Relaxed structures from a DFT study of a vacancy of W in free-standing monolayer WSi2N4

They can include metastable forms and reference structures, such as a clean host or a free molecule. Learned potentials proposed many of the starting structures, and made any amorphous part.

A slab (N144Si72W35, charge +2), relaxed in r2SCAN+rVV10:
251
Lattice="17.354 0 0 -8.677 15.029 0 0 0 23" pbc="T T F"
N 15.924 0.841 8.043
N 0.003 3.36 8.017
N -5.765 13.352 8.017
N 8.69 13.37 8.043
Si 7.253 14.207 7.964
N 1.445 0.834 8.057
N 4.335 0.834 8.07
N 7.231 0.835 8.059
N 10.127 0.835 8.06
N 13.027 0.838 8.076
N 2.89 3.337 8.07
N 5.784 3.339 8.057
N 8.678 3.34 8.057
N 11.572 3.341 8.056
N 14.47 3.327 8.082
N -1.446 5.848 8.062
N 4.339 5.844 8.059
N 7.232 5.845 8.057
N 10.124 5.845 8.057
N 13.018 5.842 8.061
N 1.449 5.855 8.055
N -2.891 8.35 8.062
N 0.004 8.355 8.057
N 2.896 8.355 8.058
N 5.787 8.352 8.06
N 8.68 8.351 8.056
N 11.569 8.352 8.061
N -4.335 10.852 8.061
N -1.439 10.854 8.057
N 1.456 10.86 8.064
N 4.352 10.865 8.077
N 7.239 10.863 8.076
N 10.116 10.867 8.081
N -2.882 13.356 8.055
N 0.007 13.359 8.058
N 2.908 13.365 8.077
N 5.802 13.369 8.058
Si 5.784 1.671 8.542
Si 8.674 1.672 8.54
Si 11.561 1.679 8.542
Si -1.435 4.182 8.541
Si 1.447 4.188 8.533
Si 4.339 4.173 8.542
Si 7.23 4.174 8.538
Si 10.121 4.177 8.539
Si 13.016 4.176 8.543
Si -2.892 6.682 8.545
Si 0.002 6.687 8.539
Si 2.895 6.683 8.541
Si 5.785 6.675 8.54
Si 8.678 6.677 8.539
Si 11.57 6.68 8.54
Si -4.336 9.184 8.545
Si -1.444 9.186 8.542
Si 1.448 9.186 8.543
Si 4.34 9.179 8.545
Si 7.235 9.172 8.542
Si 10.125 9.184 8.543
Si -5.773 11.695 8.541
Si -2.885 11.687 8.538
Si 0.003 11.69 8.543
Si -4.327 14.188 8.533
Si -1.442 14.195 8.541
Si 1.443 14.197 8.545
Si 0.039 1.706 8.576
Si 2.892 1.669 8.554
Si 14.46 1.674 8.582
Si 2.894 11.69 8.556
Si 5.796 11.668 8.568
Si 8.679 11.685 8.582
Si -7.18 14.21 8.575
Si 4.326 14.214 8.568
N 2.839 1.639 10.297
N 14.528 1.604 10.307
N 5.774 1.67 10.28
N 8.674 1.67 10.279
N 11.571 1.671 10.28
N 0.002 1.822 10.259
N -1.448 4.187 10.288
N 1.444 4.204 10.28
N 4.334 4.166 10.28
N 7.228 4.173 10.278
N 10.123 4.174 10.278
N 13.017 4.165 10.28
N -2.895 6.679 10.283
N -0.001 6.692 10.277
N 2.893 6.683 10.28
N 5.784 6.677 10.279
N 8.676 6.68 10.278
N 11.567 6.678 10.279
N -4.34 9.182 10.283
N -1.445 9.185 10.281
N 1.447 9.188 10.282
N 4.333 9.179 10.282
N 7.233 9.185 10.279
N 10.116 9.19 10.28
N -5.775 11.682 10.287
N -2.882 11.682 10.277
N 0.004 11.688 10.282
N 2.893 11.689 10.294
N 5.785 11.709 10.301
N 8.653 11.78 10.306
N -7.098 14.12 10.259
N -4.314 14.177 10.28
N -1.443 14.193 10.28
N 1.439 14.191 10.282
N 4.356 14.184 10.301
N 7.634 14.426 11.44
W 5.79 0.001 11.529
W 8.67 0.001 11.532
W 11.539 0.009 11.536
W -1.385 2.519 11.531
W 1.389 2.54 11.528
W 4.312 2.489 11.527
W 7.224 2.504 11.528
W 10.118 2.507 11.53
W 13.026 2.496 11.529
W -0.002 5.035 11.531
W 2.896 5.014 11.529
W 5.781 5.004 11.528
W 8.675 5.008 11.528
W 11.569 5.008 11.529
W 14.454 5.009 11.531
W -1.448 7.518 11.532
W 1.445 7.518 11.532
W 4.336 7.508 11.532
W 7.23 7.509 11.53
W 10.122 7.515 11.529
W 13.013 7.513 11.53
W -2.89 10.016 11.532
W -0.001 10.019 11.534
W 2.886 10.013 11.539
W 5.777 9.988 11.536
W 8.674 10.033 11.528
W 11.565 10.012 11.531
W -4.317 12.509 11.531
W -1.443 12.521 11.532
W 1.438 12.522 11.539
W -7.188 12.57 11.531
W -5.783 14.961 11.527
W 4.324 12.515 11.553
W 7.158 12.463 11.609
W 5.696 14.997 11.609
N 2.839 1.639 12.754
N 14.474 1.627 12.789
N 5.773 1.671 12.775
N 8.673 1.672 12.78
N 11.565 1.676 12.782
N 0.002 1.813 12.793
N -1.448 4.186 12.775
N 1.445 4.201 12.777
N 4.334 4.164 12.775
N 7.228 4.173 12.778
N 10.122 4.174 12.779
N 13.015 4.164 12.779
N -2.896 6.678 12.779
N -0.001 6.691 12.785
N 2.893 6.68 12.781
N 5.785 6.675 12.78
N 8.676 6.679 12.779
N 11.566 6.677 12.779
N -4.342 9.181 12.779
N -1.447 9.184 12.784
N 1.445 9.184 12.787
N 4.334 9.174 12.788
N 7.234 9.177 12.782
N 10.114 9.189 12.779
N 5.76 11.632 12.814
N -5.776 11.682 12.775
N -2.883 11.682 12.785
N -0.001 11.688 12.787
N 2.883 11.684 12.794
N 8.646 11.721 12.789
N -7.106 14.123 12.792
N 7.061 14.096 12.787
N -4.316 14.18 12.777
N -1.445 14.194 12.781
N 1.435 14.195 12.788
N 4.277 14.201 12.814
Si 0.016 1.697 14.496
Si 2.881 1.663 14.501
Si 5.78 1.67 14.516
Si 8.672 1.672 14.52
Si 11.564 1.676 14.526
Si 14.468 1.672 14.541
Si -1.438 4.181 14.526
Si 1.444 4.182 14.527
Si 4.336 4.17 14.516
Si 7.228 4.173 14.519
Si 10.12 4.175 14.52
Si 13.014 4.175 14.521
Si -2.894 6.68 14.519
Si 0 6.683 14.526
Si 2.893 6.679 14.521
Si 5.784 6.674 14.52
Si 8.676 6.676 14.52
Si 11.567 6.678 14.519
Si -4.339 9.182 14.519
Si -1.448 9.183 14.524
Si 1.443 9.182 14.528
Si 4.336 9.178 14.531
Si 7.233 9.176 14.526
Si 10.123 9.183 14.52
Si -5.775 11.693 14.526
Si -2.889 11.687 14.525
Si -0.004 11.687 14.528
Si 2.884 11.684 14.539
Si 8.682 11.694 14.54
Si -7.199 14.195 14.496
Si -4.333 14.188 14.526
Si -1.447 14.195 14.521
Si 1.439 14.195 14.531
Si 5.78 11.677 14.561
Si 4.326 14.196 14.561
Si 7.263 14.212 14.562
N 1.442 0.832 14.988
N 4.331 0.835 14.983
N 7.227 0.836 14.997
N 10.122 0.836 15.002
N 13.017 0.84 15.011
N 15.924 0.844 14.994
N 2.889 3.333 14.983
N 5.782 3.338 14.998
N 8.676 3.34 15
N 11.569 3.341 15.002
N 14.465 3.339 14.995
N 0.002 3.361 15.036
N -1.449 5.848 14.999
N 4.338 5.841 14.998
N 7.231 5.843 15
N 10.122 5.844 15
N 13.014 5.843 14.997
N 1.447 5.85 15.003
N -2.895 8.348 15
N 2.891 8.348 15.006
N 5.785 8.347 15.002
N 8.678 8.348 15.002
N 11.567 8.349 14.997
N -0.002 8.351 15.008
N -4.336 10.85 14.999
N -1.446 10.852 15.008
N 1.442 10.852 15.011
N 4.333 10.851 15.024
N 7.236 10.853 15.011
N 10.124 10.857 14.995
N -5.765 13.35 15.035
N -2.887 13.357 15.003
N -0.002 13.358 15.006
N 2.887 13.356 15.024
N 5.799 13.367 14.99
N 8.692 13.369 14.993

A slab (N144Si72W35, charge +2), relaxed in r2SCAN+rVV10:
251
Lattice="17.354 0 0 -8.677 15.029 0 0 0 23" pbc="T T F"
N 4.331 0.834 8.048
N 7.228 0.836 8.039
N 10.124 0.836 8.039
N 13.022 0.834 8.048
N 2.888 3.333 8.048
N 5.783 3.339 8.037
N 8.676 3.34 8.037
N 11.57 3.339 8.037
N 14.465 3.333 8.048
N -0.001 3.354 8.003
N -1.448 5.849 8.034
N 1.447 5.849 8.034
N 4.338 5.842 8.039
N 7.231 5.844 8.037
N 10.122 5.844 8.037
N 13.015 5.842 8.039
N -2.894 8.349 8.036
N 2.892 8.349 8.036
N 5.786 8.35 8.039
N 11.567 8.35 8.039
N -0.001 8.351 8.032
N 8.676 8.351 8.037
N -4.336 10.851 8.033
N -1.445 10.853 8.031
N 1.444 10.853 8.032
N 4.335 10.851 8.034
N 7.234 10.86 8.048
N 10.119 10.86 8.047
N -5.773 13.351 8.002
N -2.888 13.358 8.033
N -0.001 13.359 8.036
N 2.887 13.358 8.034
N 5.771 13.351 8.003
N 1.437 0.83 8.05
N 15.916 0.83 8.051
N 8.676 13.368 8.051
Si -0.001 1.68 8.539
Si 2.875 1.66 8.525
Si 5.778 1.668 8.514
Si 8.676 1.67 8.513
Si 11.575 1.668 8.514
Si 14.477 1.66 8.526
Si -1.44 4.176 8.507
Si 1.439 4.176 8.506
Si 4.334 4.17 8.514
Si 7.229 4.173 8.512
Si 10.124 4.173 8.512
Si 13.019 4.17 8.514
Si -2.893 6.679 8.513
Si -0.001 6.682 8.508
Si 2.892 6.679 8.513
Si 5.784 6.679 8.513
Si 8.676 6.681 8.512
Si 11.568 6.679 8.513
Si -4.339 9.184 8.512
Si -1.447 9.184 8.51
Si 1.445 9.184 8.51
Si 4.338 9.184 8.513
Si 7.232 9.19 8.514
Si 10.121 9.19 8.514
Si -5.781 11.694 8.506
Si -2.891 11.688 8.507
Si -0.001 11.689 8.509
Si 2.89 11.688 8.508
Si 5.779 11.694 8.506
Si 8.676 11.708 8.525
Si -7.223 14.189 8.539
Si -4.341 14.187 8.506
Si -1.447 14.194 8.512
Si 1.445 14.194 8.513
Si 4.34 14.187 8.506
Si 7.221 14.188 8.539
N -0.001 1.811 10.246
N -7.109 14.123 10.246
N 7.108 14.123 10.247
N 2.847 1.644 10.274
N 14.506 1.644 10.274
N 5.775 1.671 10.258
N 8.676 1.672 10.258
N 11.578 1.671 10.258
N -1.448 4.197 10.257
N 1.446 4.197 10.257
N 4.334 4.166 10.258
N 7.229 4.174 10.257
N 10.124 4.174 10.257
N 13.018 4.166 10.258
N -2.895 6.681 10.257
N -0.001 6.69 10.253
N 2.894 6.681 10.257
N 5.786 6.678 10.258
N 8.676 6.681 10.257
N 11.567 6.678 10.258
N -4.339 9.181 10.257
N -1.446 9.184 10.254
N 1.445 9.184 10.255
N 4.337 9.181 10.257
N 7.236 9.191 10.258
N 10.117 9.191 10.258
N -5.766 11.677 10.256
N -2.884 11.684 10.252
N -0.001 11.688 10.254
N 2.883 11.684 10.252
N 5.765 11.677 10.257
N 8.676 11.741 10.274
N -4.319 14.183 10.256
N -1.444 14.195 10.257
N 1.443 14.195 10.257
N 4.318 14.183 10.257
W 5.788 0.002 11.5
W 8.676 0.001 11.5
W 11.565 0.002 11.5
W -1.392 2.525 11.5
W 1.391 2.525 11.5
W 4.316 2.492 11.5
W 7.226 2.504 11.5
W 10.127 2.504 11.5
W 13.037 2.492 11.5
W -0.001 5.032 11.5
W 2.895 5.011 11.5
W 5.782 5.006 11.5
W 8.676 5.009 11.5
W 11.571 5.006 11.5
W 14.457 5.011 11.5
W -1.448 7.517 11.5
W 1.446 7.517 11.5
W 4.339 7.513 11.5
W 7.232 7.518 11.5
W 10.12 7.518 11.5
W 13.013 7.513 11.5
W -2.891 10.017 11.5
W -0.001 10.019 11.5
W 2.889 10.017 11.5
W 5.784 10.015 11.5
W 8.676 10.045 11.5
W 11.569 10.015 11.5
W -4.32 12.513 11.5
W -1.444 12.523 11.5
W 1.442 12.523 11.5
W 4.318 12.513 11.5
W -7.187 12.561 11.5
W 7.185 12.561 11.5
W -5.795 14.971 11.5
W 5.794 14.971 11.5
N 2.847 1.643 12.726
N 14.506 1.644 12.726
N 5.775 1.671 12.742
N 8.676 1.672 12.743
N 11.578 1.671 12.742
N -1.448 4.197 12.744
N 1.446 4.197 12.744
N 4.334 4.166 12.742
N 7.229 4.174 12.743
N 10.124 4.174 12.743
N 13.018 4.166 12.743
N -2.895 6.681 12.744
N -0.001 6.69 12.748
N 2.894 6.681 12.744
N 5.786 6.678 12.743
N 8.676 6.681 12.743
N 11.567 6.678 12.743
N -4.339 9.181 12.743
N -1.446 9.185 12.746
N 1.445 9.185 12.746
N 4.337 9.181 12.744
N 7.236 9.191 12.742
N 10.117 9.191 12.742
N -5.766 11.677 12.743
N -2.884 11.684 12.748
N -0.001 11.688 12.746
N 2.883 11.684 12.748
N 5.765 11.677 12.744
N 8.676 11.741 12.726
N -4.319 14.183 12.743
N -1.444 14.195 12.743
N 1.443 14.195 12.743
N 4.318 14.183 12.744
N -0.001 1.811 12.754
N -7.109 14.123 12.753
N 7.107 14.123 12.754
Si -0.001 1.68 14.461
Si 2.875 1.66 14.475
Si 5.778 1.668 14.486
Si 8.676 1.67 14.487
Si 11.575 1.668 14.486
Si 14.477 1.66 14.475
Si -1.44 4.176 14.494
Si 1.439 4.176 14.494
Si 4.334 4.17 14.486
Si 7.229 4.173 14.488
Si 10.124 4.173 14.489
Si 13.019 4.17 14.487
Si -2.893 6.679 14.488
Si -0.001 6.682 14.493
Si 2.892 6.679 14.488
Si 5.784 6.679 14.487
Si 8.676 6.681 14.489
Si 11.568 6.679 14.487
Si -4.339 9.184 14.487
Si -1.447 9.184 14.491
Si 1.445 9.184 14.491
Si 4.338 9.184 14.488
Si 7.232 9.19 14.486
Si 10.121 9.19 14.486
Si -5.781 11.694 14.494
Si -2.891 11.688 14.493
Si -0.001 11.689 14.491
Si 2.889 11.688 14.493
Si 5.779 11.694 14.494
Si 8.676 11.708 14.475
Si -7.223 14.188 14.461
Si -4.341 14.187 14.494
Si -1.447 14.194 14.487
Si 1.445 14.194 14.488
Si 4.34 14.187 14.494
Si 7.221 14.188 14.461
N 1.437 0.83 14.949
N 15.916 0.83 14.95
N 8.676 13.368 14.95
N 4.331 0.834 14.952
N 7.228 0.836 14.961
N 10.124 0.836 14.961
N 13.022 0.834 14.953
N 2.888 3.333 14.953
N 5.783 3.338 14.963
N 8.676 3.34 14.963
N 11.57 3.339 14.963
N 14.465 3.333 14.953
N -0.001 3.354 14.998
N -1.448 5.849 14.967
N 1.447 5.849 14.967
N 4.338 5.842 14.961
N 7.231 5.844 14.963
N 10.122 5.844 14.963
N 13.015 5.842 14.961
N -2.894 8.349 14.964
N 2.892 8.349 14.965
N 5.786 8.35 14.961
N 11.567 8.35 14.961
N -0.001 8.351 14.969
N 8.676 8.351 14.963
N -4.336 10.851 14.966
N -1.445 10.853 14.969
N 1.444 10.853 14.969
N 4.335 10.851 14.967
N 7.234 10.86 14.952
N 10.119 10.86 14.952
N -5.773 13.351 14.997
N -2.889 13.358 14.966
N -0.001 13.359 14.964
N 2.887 13.358 14.967
N 5.771 13.351 14.998

A slab (N144Si72W35, charge +2, net moment 2 μB), relaxed in r2SCAN+rVV10:
251
Lattice="17.354 0 0 -8.677 15.029 0 0 0 23" pbc="T T F"
N 1.444 0.833 8.05
N 7.229 0.835 8.048
N 10.125 0.834 8.045
N 15.923 0.84 8.032
N 5.783 3.339 8.046
N 8.677 3.34 8.044
N 11.572 3.34 8.043
N 0.002 3.355 8.009
N -1.447 5.846 8.049
N 4.338 5.843 8.048
N 7.231 5.845 8.044
N 10.123 5.845 8.044
N 13.017 5.841 8.048
N 1.448 5.852 8.043
N -2.893 8.349 8.048
N 0.001 8.353 8.044
N 2.894 8.353 8.044
N 5.785 8.351 8.045
N 8.678 8.351 8.043
N 11.567 8.352 8.048
N -4.338 10.853 8.049
N -1.442 10.853 8.044
N 1.451 10.857 8.047
N -5.77 13.353 8.009
N -2.885 13.356 8.043
N 0.004 13.358 8.044
N 5.795 13.365 8.022
N 8.689 13.37 8.032
Si 7.248 14.204 7.975
N 4.333 0.834 8.058
N 13.025 0.836 8.056
N 2.889 3.336 8.058
N 14.468 3.327 8.065
N 4.346 10.861 8.054
N 7.236 10.862 8.056
N 10.115 10.866 8.065
N 2.903 13.362 8.054
Si 2.888 1.667 8.547
Si 5.781 1.669 8.528
Si 8.674 1.671 8.526
Si 11.564 1.676 8.527
Si -1.436 4.178 8.531
Si 1.444 4.183 8.522
Si 4.337 4.172 8.528
Si 7.229 4.173 8.524
Si 10.122 4.176 8.524
Si 13.017 4.174 8.53
Si -2.892 6.68 8.53
Si 0 6.684 8.524
Si 2.893 6.681 8.527
Si 5.784 6.676 8.526
Si 8.677 6.678 8.524
Si 11.569 6.679 8.526
Si -4.338 9.184 8.53
Si -1.446 9.184 8.527
Si 1.446 9.185 8.527
Si 4.338 9.18 8.528
Si 7.233 9.176 8.527
Si 10.123 9.186 8.53
Si -5.776 11.696 8.531
Si -2.889 11.687 8.524
Si 0 11.689 8.527
Si 2.891 11.688 8.535
Si 5.792 11.67 8.546
Si -4.332 14.188 8.522
Si -1.445 14.194 8.527
Si 1.442 14.195 8.528
Si 4.326 14.209 8.546
Si 0.037 1.701 8.577
Si 14.458 1.671 8.566
Si 8.677 11.686 8.566
Si -7.186 14.21 8.577
N 2.839 1.639 10.288
N 14.529 1.609 10.287
N 5.774 1.67 10.269
N 8.675 1.669 10.266
N 11.574 1.667 10.264
N 0.004 1.804 10.259
N -1.448 4.184 10.275
N 1.443 4.199 10.269
N 4.333 4.165 10.269
N 7.228 4.173 10.266
N 10.124 4.173 10.265
N 13.019 4.162 10.268
N -2.895 6.678 10.269
N -0.001 6.69 10.265
N 2.892 6.682 10.267
N 5.784 6.678 10.266
N 8.676 6.681 10.265
N 11.567 6.678 10.267
N -4.341 9.182 10.269
N -1.446 9.184 10.268
N 1.446 9.187 10.268
N 4.332 9.181 10.267
N 7.231 9.19 10.265
N 10.114 9.193 10.268
N -5.778 11.683 10.275
N -2.884 11.683 10.265
N 0.002 11.688 10.268
N 2.89 11.688 10.273
N 5.777 11.707 10.276
N 8.658 11.778 10.287
N -7.113 14.13 10.259
N -4.319 14.179 10.269
N -1.444 14.193 10.267
N 1.44 14.19 10.267
N 4.35 14.179 10.276
W 5.788 0 11.514
W 8.673 0.001 11.514
W 11.547 0.003 11.516
W -1.401 2.506 11.522
W 1.383 2.53 11.519
W 4.313 2.49 11.514
W 7.224 2.504 11.513
W 10.123 2.504 11.512
W 13.03 2.489 11.512
W -0.001 5.03 11.516
W 2.894 5.012 11.514
W 5.78 5.004 11.513
W 8.675 5.009 11.512
W 11.569 5.005 11.512
W 14.458 5.006 11.515
W -1.449 7.517 11.515
W 1.445 7.517 11.516
W 4.337 7.51 11.514
W 7.23 7.515 11.512
W 10.119 7.517 11.512
W 13.013 7.513 11.514
W -2.891 10.016 11.515
W 0 10.019 11.517
W 2.887 10.015 11.519
W 5.776 9.998 11.516
W 8.67 10.04 11.513
W 11.565 10.018 11.515
W -4.321 12.512 11.516
W -1.444 12.522 11.516
W 1.44 12.522 11.519
W 4.323 12.515 11.529
W -7.207 12.563 11.522
W -5.794 14.961 11.519
W 7.153 12.506 11.568
N 7.744 14.491 11.613
W 5.73 14.97 11.568
N 2.841 1.64 12.742
N 14.49 1.637 12.764
N 5.774 1.671 12.757
N 8.675 1.671 12.759
N 11.57 1.671 12.761
N 0.01 1.817 12.783
N -1.449 4.187 12.76
N 1.445 4.201 12.761
N 4.334 4.165 12.757
N 7.228 4.173 12.758
N 10.123 4.173 12.758
N 13.016 4.161 12.758
N -2.896 6.678 12.76
N -0.001 6.69 12.766
N 2.894 6.681 12.761
N 5.785 6.677 12.759
N 8.675 6.68 12.758
N 11.565 6.677 12.758
N -4.341 9.181 12.76
N -1.447 9.184 12.764
N 1.445 9.185 12.766
N 4.334 9.177 12.765
N 7.232 9.185 12.761
N 10.112 9.192 12.758
N 5.768 11.647 12.788
N -5.775 11.68 12.76
N -2.884 11.683 12.766
N 0 11.688 12.766
N 2.884 11.684 12.773
N 8.663 11.73 12.764
N -7.099 14.129 12.782
N 7.082 14.108 12.813
N -4.316 14.18 12.761
N -1.444 14.194 12.761
N 1.437 14.194 12.765
N 4.294 14.201 12.788
Si 0.018 1.697 14.482
Si 2.881 1.663 14.487
Si 5.78 1.669 14.5
Si 8.675 1.671 14.502
Si 11.569 1.673 14.505
Si 14.473 1.671 14.511
Si -1.437 4.18 14.509
Si 1.443 4.182 14.511
Si 4.336 4.171 14.5
Si 7.229 4.173 14.502
Si 10.122 4.175 14.502
Si 13.017 4.174 14.5
Si -2.893 6.68 14.501
Si 0 6.683 14.508
Si 2.893 6.68 14.503
Si 5.785 6.677 14.502
Si 8.677 6.679 14.502
Si 11.568 6.679 14.5
Si -4.338 9.183 14.501
Si -1.447 9.184 14.507
Si 1.444 9.183 14.509
Si 4.337 9.181 14.51
Si 7.234 9.183 14.505
Si 10.123 9.186 14.5
Si -5.775 11.695 14.509
Si -2.889 11.687 14.508
Si -0.002 11.688 14.509
Si 2.887 11.686 14.517
Si 5.784 11.684 14.536
Si 8.684 11.699 14.511
Si -7.198 14.196 14.482
Si -4.334 14.187 14.511
Si -1.445 14.194 14.503
Si 1.443 14.194 14.51
Si 4.333 14.196 14.536
Si 7.258 14.21 14.578
N 1.445 0.834 14.979
N 4.334 0.835 14.968
N 7.229 0.836 14.978
N 10.124 0.836 14.981
N 13.021 0.84 14.988
N 15.925 0.848 14.989
N 2.89 3.336 14.968
N 5.784 3.339 14.979
N 8.677 3.34 14.979
N 11.57 3.34 14.98
N 14.465 3.34 14.975
N 0.003 3.364 15.025
N 4.339 5.843 14.978
N 7.231 5.844 14.979
N 10.122 5.844 14.979
N 13.014 5.843 14.976
N -1.448 5.85 14.982
N 1.448 5.853 14.985
N -2.894 8.348 14.981
N 2.892 8.35 14.985
N 5.787 8.35 14.981
N 8.678 8.349 14.98
N 11.567 8.349 14.976
N -0.001 8.352 14.988
N -4.334 10.85 14.982
N -1.444 10.852 14.988
N 1.444 10.853 14.99
N 4.335 10.852 14.998
N 7.238 10.857 14.988
N 10.125 10.857 14.975
N -5.762 13.349 15.025
N -2.884 13.357 14.985
N 0.001 13.359 14.985
N 2.889 13.357 14.998
N 5.794 13.364 14.993
N 8.697 13.368 14.989

A slab (N144Si72W35), relaxed in r2SCAN+rVV10:
251
Lattice="17.354 0 0 -8.677 15.029 0 0 0 23" pbc="T T F"
N 1.437 0.83 8.038
N 4.33 0.835 8.036
N 7.228 0.836 8.025
N 10.125 0.836 8.026
N 13.023 0.834 8.037
N 15.916 0.83 8.039
N 2.888 3.333 8.037
N 5.782 3.338 8.024
N 8.676 3.34 8.023
N 11.571 3.338 8.024
N 14.465 3.333 8.038
N -0.001 3.353 7.995
N -1.448 5.848 8.022
N 1.447 5.848 8.022
N 4.338 5.842 8.026
N 7.231 5.844 8.023
N 10.122 5.844 8.023
N 13.015 5.842 8.026
N -2.893 8.348 8.022
N 2.893 8.349 8.023
N 0 8.351 8.018
N 5.786 8.35 8.026
N 8.676 8.351 8.024
N 11.567 8.35 8.025
N -4.336 10.851 8.021
N -1.445 10.853 8.017
N 1.444 10.853 8.018
N 4.335 10.851 8.022
N 7.234 10.861 8.037
N 10.119 10.861 8.036
N -5.773 13.352 7.992
N -2.889 13.358 8.02
N 0 13.359 8.022
N 2.888 13.358 8.022
N 5.772 13.352 7.994
N 8.676 13.368 8.038
Si 0 1.678 8.544
Si 2.875 1.66 8.53
Si 5.779 1.669 8.517
Si 8.676 1.67 8.516
Si 11.574 1.669 8.518
Si 14.478 1.66 8.531
Si -1.44 4.176 8.512
Si 1.439 4.176 8.511
Si 4.334 4.17 8.518
Si 7.229 4.174 8.515
Si 10.124 4.174 8.515
Si 13.018 4.17 8.518
Si -2.893 6.679 8.516
Si 0 6.682 8.511
Si 2.892 6.679 8.516
Si 5.785 6.679 8.517
Si 8.676 6.681 8.515
Si 11.568 6.679 8.516
Si -4.339 9.183 8.515
Si -1.446 9.184 8.512
Si 1.446 9.184 8.513
Si 4.338 9.183 8.516
Si 7.232 9.189 8.518
Si 10.121 9.189 8.517
Si -5.78 11.694 8.51
Si -2.89 11.687 8.51
Si 0 11.689 8.512
Si 2.889 11.687 8.511
Si 5.779 11.694 8.511
Si 8.676 11.708 8.529
Si -7.224 14.189 8.542
Si -4.341 14.187 8.51
Si -1.446 14.194 8.515
Si 1.445 14.194 8.516
Si 4.34 14.187 8.512
Si 7.223 14.189 8.543
N -0.001 1.809 10.245
N -0.001 6.692 10.246
N -1.445 9.185 10.248
N 1.445 9.185 10.248
N -2.882 11.683 10.245
N 0 11.687 10.248
N 2.881 11.683 10.246
N -7.11 14.123 10.243
N 7.109 14.124 10.245
N 2.846 1.644 10.27
N 14.506 1.644 10.271
N 5.776 1.671 10.252
N 8.676 1.672 10.251
N 11.577 1.67 10.253
N -1.448 4.199 10.254
N 1.447 4.199 10.254
N 4.334 4.167 10.252
N 7.229 4.174 10.25
N 10.124 4.174 10.25
N 13.018 4.167 10.253
N -2.895 6.682 10.251
N 2.894 6.682 10.251
N 5.786 6.678 10.251
N 8.676 6.681 10.25
N 11.567 6.678 10.251
N -4.338 9.18 10.25
N 4.337 9.18 10.251
N 7.235 9.191 10.252
N 10.118 9.191 10.252
N -5.764 11.676 10.252
N 5.763 11.676 10.253
N 8.676 11.741 10.27
N -4.317 14.182 10.252
N -1.443 14.194 10.25
N 1.442 14.194 10.251
N 4.316 14.182 10.254
W 5.791 0.002 11.5
W 8.676 0.001 11.501
W 11.562 0.002 11.501
W -1.391 2.529 11.501
W 1.39 2.529 11.501
W 4.314 2.491 11.5
W 7.227 2.505 11.501
W 10.126 2.505 11.501
W 13.038 2.491 11.501
W -0.001 5.035 11.501
W 2.897 5.014 11.501
W 5.782 5.006 11.501
W 8.676 5.009 11.501
W 11.57 5.006 11.501
W 14.456 5.014 11.501
W -1.447 7.519 11.501
W 1.446 7.519 11.501
W 4.339 7.514 11.501
W 7.232 7.517 11.501
W 10.121 7.517 11.501
W 13.014 7.514 11.501
W -2.889 10.016 11.5
W -0.001 10.019 11.501
W 2.888 10.016 11.501
W 5.783 10.012 11.501
W 8.677 10.046 11.5
W 11.57 10.012 11.5
W -4.317 12.511 11.5
W -1.442 12.522 11.5
W 1.441 12.522 11.501
W 4.316 12.511 11.501
W -7.182 12.56 11.499
W 7.181 12.56 11.5
W -5.792 14.968 11.499
W 5.791 14.968 11.501
N 2.847 1.643 12.73
N 14.506 1.644 12.731
N 5.776 1.67 12.749
N 11.577 1.67 12.75
N -1.448 4.199 12.749
N 1.447 4.199 12.749
N 4.334 4.167 12.749
N 13.018 4.167 12.75
N 7.235 9.191 12.749
N 10.118 9.191 12.749
N -5.765 11.676 12.747
N 5.764 11.676 12.748
N 8.677 11.741 12.73
N -4.317 14.182 12.747
N 4.316 14.182 12.749
N 8.676 1.672 12.751
N -0.001 1.81 12.757
N 7.229 4.174 12.751
N 10.124 4.174 12.752
N -2.895 6.682 12.751
N -0.001 6.692 12.756
N 2.894 6.682 12.751
N 5.786 6.678 12.751
N 8.676 6.681 12.751
N 11.567 6.678 12.751
N -4.338 9.181 12.75
N -1.446 9.185 12.754
N 1.444 9.185 12.754
N 4.337 9.181 12.751
N -2.882 11.683 12.755
N -0.001 11.688 12.754
N 2.881 11.683 12.756
N -7.11 14.124 12.755
N 7.109 14.124 12.757
N -1.443 14.194 12.75
N 1.442 14.194 12.751
Si -0.001 1.678 14.458
Si 2.875 1.66 14.47
Si 5.779 1.669 14.483
Si 8.676 1.67 14.485
Si 11.574 1.669 14.484
Si 14.478 1.66 14.472
Si -1.44 4.176 14.491
Si 1.439 4.176 14.491
Si 4.334 4.17 14.484
Si 7.229 4.174 14.487
Si 10.124 4.174 14.487
Si 13.018 4.17 14.484
Si -2.893 6.679 14.486
Si -0.001 6.682 14.491
Si 2.892 6.679 14.486
Si 5.785 6.679 14.485
Si 8.676 6.681 14.487
Si 11.568 6.679 14.485
Si -4.339 9.184 14.485
Si -1.447 9.184 14.489
Si 1.445 9.184 14.49
Si 4.338 9.184 14.486
Si 7.232 9.189 14.484
Si 10.121 9.189 14.483
Si -5.781 11.694 14.489
Si -2.891 11.688 14.49
Si -0.001 11.689 14.489
Si 2.889 11.688 14.491
Si 5.779 11.694 14.49
Si 8.676 11.708 14.47
Si -7.224 14.189 14.457
Si -4.341 14.187 14.489
Si -1.447 14.194 14.485
Si 1.445 14.194 14.486
Si 4.34 14.187 14.491
Si 7.223 14.189 14.458
N 1.437 0.83 14.961
N 4.33 0.834 14.963
N 7.228 0.836 14.975
N 10.124 0.836 14.976
N 13.022 0.834 14.965
N 15.916 0.83 14.963
N 2.888 3.333 14.964
N 5.782 3.338 14.977
N 8.676 3.34 14.979
N 11.57 3.338 14.978
N 14.465 3.333 14.965
N 0 3.354 15.008
N -1.448 5.848 14.98
N 1.447 5.848 14.98
N 4.338 5.842 14.976
N 7.231 5.844 14.979
N 10.122 5.844 14.979
N 13.015 5.842 14.976
N -2.894 8.349 14.979
N 2.892 8.349 14.98
N -0.001 8.351 14.984
N 5.786 8.35 14.976
N 8.676 8.351 14.977
N 11.567 8.35 14.975
N -4.337 10.851 14.979
N -1.445 10.853 14.984
N 1.444 10.853 14.984
N 4.335 10.851 14.98
N 7.234 10.861 14.964
N 10.119 10.861 14.963
N -5.773 13.352 15.005
N -2.889 13.358 14.979
N -0.001 13.36 14.979
N 2.888 13.358 14.98
N 5.772 13.351 15.008
N 8.677 13.369 14.961
